Relaxed structures: AgCd2AlS4

In AgCd2AlS4, one Al atom in 4 was replaced by Ge, Sn or Hg. All runs used one cell of 32 atoms, in which the atoms and the lattice relaxed.

Ge substituting for Al in AgCd2AlS4 (I-42m), 1 in 4, relaxed in r2SCAN:
{"group": "I-4m2", "cell": {"a": 8.254, "c": 22.118}, "sites": [["Ag", "4e", 0, 0, 0.2527], ["Ag", "4f", 0, 0.5, 0.0001], ["Al", "2a", 0, 0, 0], ["Al", "2c", 0, 0.5, 0.25], ["Al", "2d", 0, 0.5, 0.75], ["Cd", "16j", 0.2469, 0.2475, 0.8737], ["Ge", "2b", 0, 0, 0.5], ["S", "8i", 0, 0.2265, 0.058], ["S", "8i", 0, 0.2377, 0.5602], ["S", "8i", 0, 0.2705, 0.8059], ["S", "8i", 0, 0.2748, 0.3085]]}

Ge substituting for Al in AgCd2AlS4 (I-42m), 1 in 4, relaxed in PBEsol:
{"group": "I-4m2", "cell": {"a": 8.135, "c": 22.15}, "sites": [["Ag", "4e", 0, 0, 0.2523], ["Ag", "4f", 0, 0.5, 0.0004], ["Al", "2a", 0, 0, 0], ["Al", "2c", 0, 0.5, 0.25], ["Al", "2d", 0, 0.5, 0.75], ["Cd", "16j", 0.2471, 0.2478, 0.8738], ["Ge", "2b", 0, 0, 0.5], ["S", "8i", 0, 0.2305, 0.0579], ["S", "8i", 0, 0.2414, 0.5599], ["S", "8i", 0, 0.2667, 0.8059], ["S", "8i", 0, 0.2707, 0.3084]]}

Ge substituting for Al in AgCd2AlS4 (I-42m), 1 in 4, relaxed in r2SCAN+D3(BJ)-ATM:
{"group": "I-4m2", "cell": {"a": 8.225, "c": 22.004}, "sites": [["Ag", "4e", 0, 0, 0.2528], ["Ag", "4f", 0, 0.5, 0.0005], ["Al", "2a", 0, 0, 0], ["Al", "2c", 0, 0.5, 0.25], ["Al", "2d", 0, 0.5, 0.75], ["Cd", "16j", 0.2469, 0.2476, 0.8738], ["Ge", "2b", 0, 0, 0.5], ["S", "8i", 0, 0.2268, 0.058], ["S", "8i", 0, 0.2382, 0.5601], ["S", "8i", 0, 0.27, 0.8058], ["S", "8i", 0, 0.2745, 0.3086]]}

Sn substituting for Al in AgCd2AlS4 (I-42m), 1 in 4, relaxed in r2SCAN:
{"group": "I-4m2", "cell": {"a": 8.263, "c": 22.383}, "sites": [["Ag", "4e", 0, 0, 0.2561], ["Ag", "4f", 0, 0.5, 0.0036], ["Al", "2a", 0, 0, 0], ["Al", "2c", 0, 0.5, 0.25], ["Al", "2d", 0, 0.5, 0.75], ["Cd", "16j", 0.2437, 0.2446, 0.8719], ["S", "8i", 0, 0.2251, 0.0585], ["S", "8i", 0, 0.2527, 0.5648], ["S", "8i", 0, 0.2676, 0.8036], ["S", "8i", 0, 0.2771, 0.309], ["Sn", "2b", 0, 0, 0.5]]}

Sn substituting for Al in AgCd2AlS4 (I-42m), 1 in 4, relaxed in PBEsol:
{"group": "I-4m2", "cell": {"a": 8.147, "c": 22.388}, "sites": [["Ag", "4e", 0, 0, 0.2555], ["Ag", "4f", 0, 0.5, 0.0034], ["Al", "2a", 0, 0, 0], ["Al", "2c", 0, 0.5, 0.25], ["Al", "2d", 0, 0.5, 0.75], ["Cd", "16j", 0.244, 0.2449, 0.8721], ["S", "8i", 0, 0.2292, 0.0584], ["S", "8i", 0, 0.2562, 0.5644], ["S", "8i", 0, 0.2639, 0.8037], ["S", "8i", 0, 0.273, 0.3089], ["Sn", "2b", 0, 0, 0.5]]}

Sn substituting for Al in AgCd2AlS4 (I-42m), 1 in 4, relaxed in r2SCAN+D3(BJ)-ATM:
{"group": "I-4m2", "cell": {"a": 8.232, "c": 22.282}, "sites": [["Ag", "4e", 0, 0, 0.2564], ["Ag", "4f", 0, 0.5, 0.0042], ["Al", "2a", 0, 0, 0], ["Al", "2c", 0, 0.5, 0.25], ["Al", "2d", 0, 0.5, 0.75], ["Cd", "16j", 0.2435, 0.2447, 0.8719], ["S", "8i", 0, 0.2253, 0.0586], ["S", "8i", 0, 0.2534, 0.5647], ["S", "8i", 0, 0.267, 0.8034], ["S", "8i", 0, 0.2769, 0.3091], ["Sn", "2b", 0, 0, 0.5]]}

Hg substituting for Al in AgCd2AlS4 (I-42m), 1 in 4, spin-polarized, relaxed in r2SCAN:
{"group": "I-4m2", "cell": {"a": 8.206, "c": 22.52}, "sites": [["Ag", "4e", 0, 0, 0.2562], ["Ag", "4f", 0, 0.5, 0.5018], ["Al", "2a", 0, 0, 0], ["Al", "2c", 0, 0.5, 0.25], ["Al", "2d", 0, 0.5, 0.75], ["Cd", "16j", 0.2442, 0.2459, 0.8726], ["Hg", "2b", 0, 0, 0.5], ["S", "8i", 0, 0.2275, 0.0579], ["S", "8i", 0, 0.2501, 0.5654], ["S", "8i", 0, 0.2666, 0.8037], ["S", "8i", 0, 0.2767, 0.3089]]}

Hg substituting for Al in AgCd2AlS4 (I-42m), 1 in 4, spin-polarized, relaxed in PBEsol:
{"group": "I-4m2", "cell": {"a": 8.083, "c": 22.556}, "sites": [["Ag", "4e", 0, 0, 0.2557], ["Ag", "4f", 0, 0.5, 0.5015], ["Al", "2a", 0, 0, 0], ["Al", "2c", 0, 0.5, 0.25], ["Al", "2d", 0, 0.5, 0.75], ["Cd", "16j", 0.2443, 0.2463, 0.8728], ["Hg", "2b", 0, 0, 0.5], ["S", "8i", 0, 0.2319, 0.0577], ["S", "8i", 0, 0.2519, 0.5646], ["S", "8i", 0, 0.2631, 0.804], ["S", "8i", 0, 0.2728, 0.3091]]}

Hg substituting for Al in AgCd2AlS4 (I-42m), 1 in 4, spin-polarized, relaxed in r2SCAN+D3(BJ)-ATM:
{"group": "I-4m2", "cell": {"a": 8.173, "c": 22.431}, "sites": [["Ag", "4e", 0, 0, 0.2565], ["Ag", "4f", 0, 0.5, 0.5012], ["Al", "2a", 0, 0, 0], ["Al", "2c", 0, 0.5, 0.25], ["Al", "2d", 0, 0.5, 0.75], ["Cd", "16j", 0.244, 0.2459, 0.8726], ["Hg", "2b", 0, 0, 0.5], ["S", "8i", 0, 0.2278, 0.0579], ["S", "8i", 0, 0.2505, 0.5653], ["S", "8i", 0, 0.2661, 0.8036], ["S", "8i", 0, 0.2765, 0.309]]}
